Relaxed surfaces of BaAl2B2O7 (R32)

Miller indices refer to the conventional cell with roughly a = 5.1 Å, c = 24.9 Å. A slab's termination, or an adsorbate's site, needn't be the most stable one. Unless it was free, the lattice is the bulk crystal's, which may come from another functional.

A (0001) slab (8 Al, 8 B, 4 Ba and 28 O atoms), relaxed in r2SCAN:
48
Lattice="5.0225 0 0 0 8.6992 0 0 0 32.146" pbc="T T F"
Ba 0.186 8.449 8.572
O 1.425 2.028 9.24
O 3.854 6.348 9.51
O 2.702 8.391 9.477
B 2.675 6.998 9.648
O 4.205 1.823 9.681
B 0.281 2.651 9.714
O 1.451 6.435 9.704
O 0.231 3.909 10.112
Al 2.659 1.33 10.263
Al 0.11 5.566 10.47
O 2.316 1.293 11.908
O 4.964 5.998 12.091
Al 2.341 1.396 13.595
Al 4.841 5.833 13.753
O 3.874 0.933 14.349
O 2.011 2.988 14.284
B 2.292 4.324 14.331
O 1.157 0.369 14.421
O 3.586 4.761 14.364
B 4.864 8.687 14.385
O 1.268 5.212 14.561
O 4.547 7.365 14.591
Ba 4.829 2.92 15.991
Ba 2.318 7.229 16.155
O 2.036 2.784 17.555
O 3.779 4.937 17.585
O 3.668 1.081 17.725
O 1.363 0.517 17.797
B 2.352 1.462 17.761
O 1.074 5.388 17.782
B 4.803 5.825 17.815
O 4.522 7.161 17.862
Al 2.33 4.316 18.393
Al 4.852 0.054 18.551
O 2.452 4.151 20.055
O 4.827 0.157 20.238
Al 2.621 4.583 21.676
Al 0.148 0.12 21.883
O 2.742 6.24 22.034
O 3.962 3.714 22.442
B 2.792 7.498 22.432
B 0.163 3.151 22.498
O 1.693 8.326 22.465
O 1.342 3.801 22.636
O 0.19 1.758 22.669
O 3.937 8.121 22.906
Ba 2.697 1.7 23.574

A (0001) slab (4 Al, 4 B, 2 Ba and 14 O atoms), relaxed in r2SCAN with the first 10 atoms held:
24
Lattice="5.0225 0 0 -2.5112 4.3496 0 0 0 30.4979" pbc="T T F"
Al 2.511 1.45 13.666
B 0 0 14.354
O 1.308 0.4 14.425
O 4.022 0.933 14.425
O 2.203 3.017 14.425
Ba 0 2.9 16.073
O 1.511 0.517 17.721
O 3.819 1.05 17.721
O 2.203 2.783 17.721
B 2.511 1.45 17.792
Ba 0 0 7.953
O -1.001 1.964 9.505
O 1.311 2.5 9.505
O -0.31 4.234 9.505
B 0 2.9 9.587
Al 2.511 1.45 10.307
O 2.511 1.45 11.964
Al 0 0 18.521
O 0 0 20.178
Al 0 0 21.881
O -0.003 1.562 22.608
B 0 2.9 22.603
O -1.158 3.571 22.608
O 1.16 3.566 22.608

A (10-14) slab (6 Al, 6 B, 3 Ba and 21 O atoms), relaxed in r2SCAN with the first 12 atoms held:
36
Lattice="5.0225 0 0 0 10.0216 0 0 0 24.8738" pbc="T T F"
O 4.022 9.769 11.447
Al 2.511 8.851 11.465
O 4.715 3.882 11.579
O 1.308 0.056 11.882
B 0 0.23 12.249
Ba 2.511 2.47 12.437
O 2.511 7.481 12.437
B 0 4.711 12.625
O 1.308 4.885 12.992
O 4.715 1.058 13.295
O 4.022 5.193 13.427
Al 2.511 6.111 13.409
O 1.651 7.134 7.883
O 2.367 1.005 8.233
Al 0.156 6.51 8.419
O 3.914 7.655 8.443
B 2.555 7.725 8.725
Ba 5.003 0.18 8.828
O 4.982 4.952 8.913
B 2.476 2.001 9.111
O 3.721 2.41 9.563
O 1.386 2.549 9.795
O 2.104 8.423 9.797
Al 4.984 3.55 9.878
Al 4.984 1.39 14.996
O 1.386 2.391 15.079
O 2.104 6.539 15.077
O 3.721 2.53 15.31
B 2.476 2.94 15.762
Ba 5.003 4.761 16.046
O 4.982 10.01 15.961
B 2.555 7.237 16.149
O 3.914 7.307 16.431
Al 0.156 8.452 16.455
O 2.367 3.935 16.641
O 1.651 7.828 16.991
